Relaxed structures from a DFT study of CH3N(C)CH2 adsorbed on Ru(0001)

They can include metastable forms and reference structures, such as a clean host or a free molecule. Learned potentials proposed many of the starting structures, and made any amorphous part.

A slab (C3H5NRu64), relaxed in rev-vdW-DF2 with the first 32 atoms held:
73
Lattice="10.8425 0 0 -5.4212 9.3898 0 0 0 25" pbc="T T F"
Ru 0 1.565 6
Ru 2.711 1.565 6
Ru 5.421 1.565 6
Ru 8.132 1.565 6
Ru -1.355 3.912 6
Ru 1.355 3.912 6
Ru 4.066 3.912 6
Ru 6.777 3.912 6
Ru -2.711 6.26 6
Ru 0 6.26 6
Ru 2.711 6.26 6
Ru 5.421 6.26 6
Ru -4.066 8.607 6
Ru -1.355 8.607 6
Ru 1.355 8.607 6
Ru 4.066 8.607 6
Ru 1.355 0.783 8.138
Ru 4.066 0.783 8.138
Ru 6.777 0.783 8.138
Ru 9.487 0.783 8.138
Ru 0 3.13 8.138
Ru 2.711 3.13 8.138
Ru 5.421 3.13 8.138
Ru 8.132 3.13 8.138
Ru -1.355 5.477 8.138
Ru 1.355 5.477 8.138
Ru 4.066 5.477 8.138
Ru 6.777 5.477 8.138
Ru -2.711 7.825 8.138
Ru 0 7.825 8.138
Ru 2.711 7.825 8.138
Ru 5.421 7.825 8.138
Ru 1.359 8.592 10.234
Ru 0.008 1.563 10.25
Ru 2.709 1.564 10.274
Ru 5.411 1.563 10.271
Ru 8.151 1.565 10.273
Ru -1.345 3.908 10.271
Ru 1.359 3.896 10.274
Ru 4.077 3.905 10.266
Ru 6.78 3.911 10.271
Ru 2.7 6.246 10.266
Ru -2.706 6.259 10.268
Ru 0.003 6.271 10.28
Ru 5.425 6.257 10.269
Ru -4.057 8.609 10.267
Ru -1.336 8.594 10.277
Ru 4.072 8.615 10.275
Ru 1.346 0.768 12.328
Ru 4.017 0.799 12.331
Ru 6.778 0.861 12.337
Ru -0.006 3.121 12.33
Ru 2.723 3.131 12.331
Ru 5.41 3.14 12.33
Ru 8.139 3.176 12.326
Ru 1.345 5.416 12.33
Ru -1.349 5.491 12.339
Ru 4.058 5.471 12.332
Ru 6.777 5.484 12.331
Ru -2.683 7.825 12.34
Ru 5.423 7.813 12.331
Ru 9.455 0.781 12.44
Ru 2.81 7.749 12.369
Ru -0.053 7.808 12.449
C 1.449 8.561 13.559
N 7.204 0.258 14.383
C 8.658 0.575 14.452
H 8.76 1.53 14.987
H 3.769 9.166 14.993
H 5.318 0.37 15.3
C 6.361 0.625 15.53
H 6.446 1.706 15.704
H 6.699 0.072 16.422

A slab (C3H5NRu64), relaxed in rev-vdW-DF2 with the first 32 atoms held:
73
Lattice="10.8425 0 0 -5.4212 9.3898 0 0 0 25" pbc="T T F"
Ru 0 1.565 6
Ru 2.711 1.565 6
Ru 5.421 1.565 6
Ru 8.132 1.565 6
Ru -1.355 3.912 6
Ru 1.355 3.912 6
Ru 4.066 3.912 6
Ru 6.777 3.912 6
Ru -2.711 6.26 6
Ru 0 6.26 6
Ru 2.711 6.26 6
Ru 5.421 6.26 6
Ru -4.066 8.607 6
Ru -1.355 8.607 6
Ru 1.355 8.607 6
Ru 4.066 8.607 6
Ru 1.355 0.783 8.138
Ru 4.066 0.783 8.138
Ru 6.777 0.783 8.138
Ru 9.487 0.783 8.138
Ru 0 3.13 8.138
Ru 2.711 3.13 8.138
Ru 5.421 3.13 8.138
Ru 8.132 3.13 8.138
Ru -1.355 5.477 8.138
Ru 1.355 5.477 8.138
Ru 4.066 5.477 8.138
Ru 6.777 5.477 8.138
Ru -2.711 7.825 8.138
Ru 0 7.825 8.138
Ru 2.711 7.825 8.138
Ru 5.421 7.825 8.138
Ru 5.428 6.248 10.242
Ru 0.005 1.561 10.264
Ru 2.715 1.561 10.273
Ru 5.427 1.555 10.267
Ru 8.143 1.558 10.273
Ru -1.349 3.91 10.268
Ru 1.361 3.911 10.267
Ru 4.076 3.914 10.274
Ru 6.779 3.908 10.267
Ru -2.711 6.26 10.273
Ru 0.008 6.256 10.269
Ru 2.726 6.256 10.272
Ru -4.064 8.599 10.274
Ru -1.342 8.606 10.267
Ru 1.354 8.604 10.269
Ru 4.078 8.598 10.272
Ru 1.378 0.801 12.331
Ru 4.062 0.78 12.328
Ru 6.789 0.781 12.327
Ru 9.469 0.8 12.33
Ru 0.001 3.129 12.331
Ru 2.717 3.139 12.334
Ru 5.422 3.087 12.329
Ru 8.126 3.139 12.333
Ru -1.369 5.479 12.333
Ru 1.373 5.48 12.333
Ru -2.663 7.845 12.327
Ru 0 7.81 12.332
Ru 2.669 7.842 12.325
Ru 3.999 5.431 12.399
Ru 6.849 5.434 12.391
Ru 5.42 7.916 12.446
C 5.452 6.227 13.604
C 5.399 8.152 14.616
N 5.393 6.716 14.857
H -4.527 8.629 15.004
H 4.498 8.652 15.006
H 5.597 4.959 15.945
C 5.716 6.04 16.095
H 6.759 6.249 16.394
H 5.039 6.379 16.892

A slab (C3H5NRu64), relaxed in rev-vdW-DF2 with the first 32 atoms held:
73
Lattice="10.8425 0 0 -5.4212 9.3898 0 0 0 25" pbc="T T F"
Ru 0 1.565 6
Ru 2.711 1.565 6
Ru 5.421 1.565 6
Ru 8.132 1.565 6
Ru -1.355 3.912 6
Ru 1.355 3.912 6
Ru 4.066 3.912 6
Ru 6.777 3.912 6
Ru -2.711 6.26 6
Ru 0 6.26 6
Ru 2.711 6.26 6
Ru 5.421 6.26 6
Ru -4.066 8.607 6
Ru -1.355 8.607 6
Ru 1.355 8.607 6
Ru 4.066 8.607 6
Ru 1.355 0.783 8.138
Ru 4.066 0.783 8.138
Ru 6.777 0.783 8.138
Ru 9.487 0.783 8.138
Ru 0 3.13 8.138
Ru 2.711 3.13 8.138
Ru 5.421 3.13 8.138
Ru 8.132 3.13 8.138
Ru -1.355 5.477 8.138
Ru 1.355 5.477 8.138
Ru 4.066 5.477 8.138
Ru 6.777 5.477 8.138
Ru -2.711 7.825 8.138
Ru 0 7.825 8.138
Ru 2.711 7.825 8.138
Ru 5.421 7.825 8.138
Ru 5.431 1.57 10.244
Ru 2.729 6.234 10.219
Ru 0.026 1.573 10.255
Ru 2.724 1.562 10.278
Ru 8.127 1.571 10.278
Ru -1.35 3.907 10.266
Ru 1.351 3.914 10.269
Ru 4.077 3.903 10.274
Ru 6.78 3.905 10.278
Ru -2.704 6.261 10.266
Ru 0.011 6.257 10.267
Ru 5.423 6.265 10.264
Ru -4.071 8.6 10.271
Ru -1.35 8.613 10.272
Ru 1.358 8.604 10.279
Ru 4.074 8.59 10.254
Ru 1.405 0.803 12.323
Ru 4.096 0.788 12.331
Ru 9.547 0.837 12.345
Ru 0.012 3.146 12.328
Ru 2.711 3.144 12.332
Ru 5.437 3.124 12.334
Ru 8.126 3.191 12.344
Ru -1.353 5.477 12.33
Ru 1.369 5.496 12.326
Ru 4.067 5.469 12.321
Ru 6.78 5.491 12.328
Ru -2.713 7.826 12.332
Ru -0.046 7.803 12.336
Ru 2.646 7.782 12.373
Ru 5.423 7.86 12.443
Ru 6.789 0.776 12.454
C 2.747 9.267 13.659
N 9.302 0.158 14.418
C 4.903 8.466 14.461
H 4.493 7.59 14.99
H -5.061 8.859 14.994
H 8.481 1.857 15.338
C 9.243 1.097 15.55
H -0.619 1.576 15.67
H 8.981 0.542 16.465

A slab (C3H5NRu64), relaxed in rev-vdW-DF2 with the first 32 atoms held:
73
Lattice="10.8425 0 0 -5.4212 9.3898 0 0 0 25" pbc="T T F"
Ru 0 1.565 6
Ru 2.711 1.565 6
Ru 5.421 1.565 6
Ru 8.132 1.565 6
Ru -1.355 3.912 6
Ru 1.355 3.912 6
Ru 4.066 3.912 6
Ru 6.777 3.912 6
Ru -2.711 6.26 6
Ru 0 6.26 6
Ru 2.711 6.26 6
Ru 5.421 6.26 6
Ru -4.066 8.607 6
Ru -1.355 8.607 6
Ru 1.355 8.607 6
Ru 4.066 8.607 6
Ru 1.355 0.783 8.138
Ru 4.066 0.783 8.138
Ru 6.777 0.783 8.138
Ru 9.487 0.783 8.138
Ru 0 3.13 8.138
Ru 2.711 3.13 8.138
Ru 5.421 3.13 8.138
Ru 8.132 3.13 8.138
Ru -1.355 5.477 8.138
Ru 1.355 5.477 8.138
Ru 4.066 5.477 8.138
Ru 6.777 5.477 8.138
Ru -2.711 7.825 8.138
Ru 0 7.825 8.138
Ru 2.711 7.825 8.138
Ru 5.421 7.825 8.138
Ru 5.428 6.248 10.242
Ru 0.006 1.561 10.264
Ru 2.715 1.56 10.273
Ru 5.429 1.555 10.268
Ru 8.143 1.559 10.273
Ru -1.349 3.91 10.268
Ru 1.361 3.911 10.267
Ru 4.074 3.91 10.266
Ru 6.777 3.912 10.275
Ru -2.712 6.26 10.274
Ru 0.009 6.256 10.269
Ru 2.725 6.256 10.271
Ru -4.063 8.599 10.271
Ru -1.342 8.605 10.268
Ru 1.354 8.605 10.268
Ru 4.079 8.598 10.275
Ru 1.38 0.803 12.33
Ru 4.063 0.779 12.327
Ru 6.789 0.782 12.328
Ru 9.471 0.799 12.331
Ru 0.002 3.13 12.331
Ru 2.718 3.138 12.334
Ru 5.422 3.087 12.33
Ru 8.127 3.141 12.334
Ru -1.368 5.48 12.332
Ru 1.376 5.48 12.335
Ru -2.662 7.846 12.327
Ru 0.002 7.81 12.332
Ru 2.671 7.841 12.325
Ru 3.997 5.43 12.397
Ru 6.846 5.436 12.395
Ru 5.429 7.916 12.445
C 5.405 6.228 13.606
C 5.405 8.157 14.614
N 5.426 6.722 14.86
H 4.478 8.624 14.989
H -4.548 8.669 15.013
H 5.161 4.972 15.948
C 5.024 6.053 16.079
H 3.962 6.256 16.305
H 5.642 6.406 16.917

A slab (C3H5NRu64), relaxed in rev-vdW-DF2 with the first 32 atoms held:
73
Lattice="10.8425 0 0 -5.4212 9.3898 0 0 0 25" pbc="T T F"
Ru 0 1.565 6
Ru 2.711 1.565 6
Ru 5.421 1.565 6
Ru 8.132 1.565 6
Ru -1.355 3.912 6
Ru 1.355 3.912 6
Ru 4.066 3.912 6
Ru 6.777 3.912 6
Ru -2.711 6.26 6
Ru 0 6.26 6
Ru 2.711 6.26 6
Ru 5.421 6.26 6
Ru -4.066 8.607 6
Ru -1.355 8.607 6
Ru 1.355 8.607 6
Ru 4.066 8.607 6
Ru 1.355 0.783 8.138
Ru 4.066 0.783 8.138
Ru 6.777 0.783 8.138
Ru 9.487 0.783 8.138
Ru 0 3.13 8.138
Ru 2.711 3.13 8.138
Ru 5.421 3.13 8.138
Ru 8.132 3.13 8.138
Ru -1.355 5.477 8.138
Ru 1.355 5.477 8.138
Ru 4.066 5.477 8.138
Ru 6.777 5.477 8.138
Ru -2.711 7.825 8.138
Ru 0 7.825 8.138
Ru 2.711 7.825 8.138
Ru 5.421 7.825 8.138
Ru -0.007 1.565 10.234
Ru 4.074 3.912 10.25
Ru 2.726 1.572 10.275
Ru 5.428 1.565 10.271
Ru 8.151 1.555 10.282
Ru -1.365 3.903 10.264
Ru 1.372 3.904 10.275
Ru 6.772 3.912 10.273
Ru 5.426 6.247 10.274
Ru -2.702 6.261 10.265
Ru 0.006 6.254 10.27
Ru 2.723 6.255 10.266
Ru -4.067 8.589 10.274
Ru -1.349 8.601 10.269
Ru 1.363 8.603 10.27
Ru 4.069 8.618 10.274
Ru 1.422 0.742 12.336
Ru 4.109 0.761 12.328
Ru 6.796 0.779 12.339
Ru 5.413 3.119 12.329
Ru 8.079 3.147 12.333
Ru -1.36 5.471 12.336
Ru 1.353 5.484 12.332
Ru 4.057 5.469 12.331
Ru 6.787 5.486 12.331
Ru -2.706 7.803 12.328
Ru 0.007 7.821 12.332
Ru 2.725 7.842 12.341
Ru 5.411 7.766 12.33
Ru 9.45 0.743 12.447
Ru 2.695 3.097 12.441
Ru -0.013 3.253 12.37
C 0.01 1.665 13.559
N 1.117 1.412 14.383
C 2.119 2.513 14.454
H 2.999 2.124 14.987
H 1.693 3.372 14.997
H -5.148 9.114 15.304
C 1.017 0.498 15.531
H 1.996 0.03 15.701
H 0.712 1.067 16.424
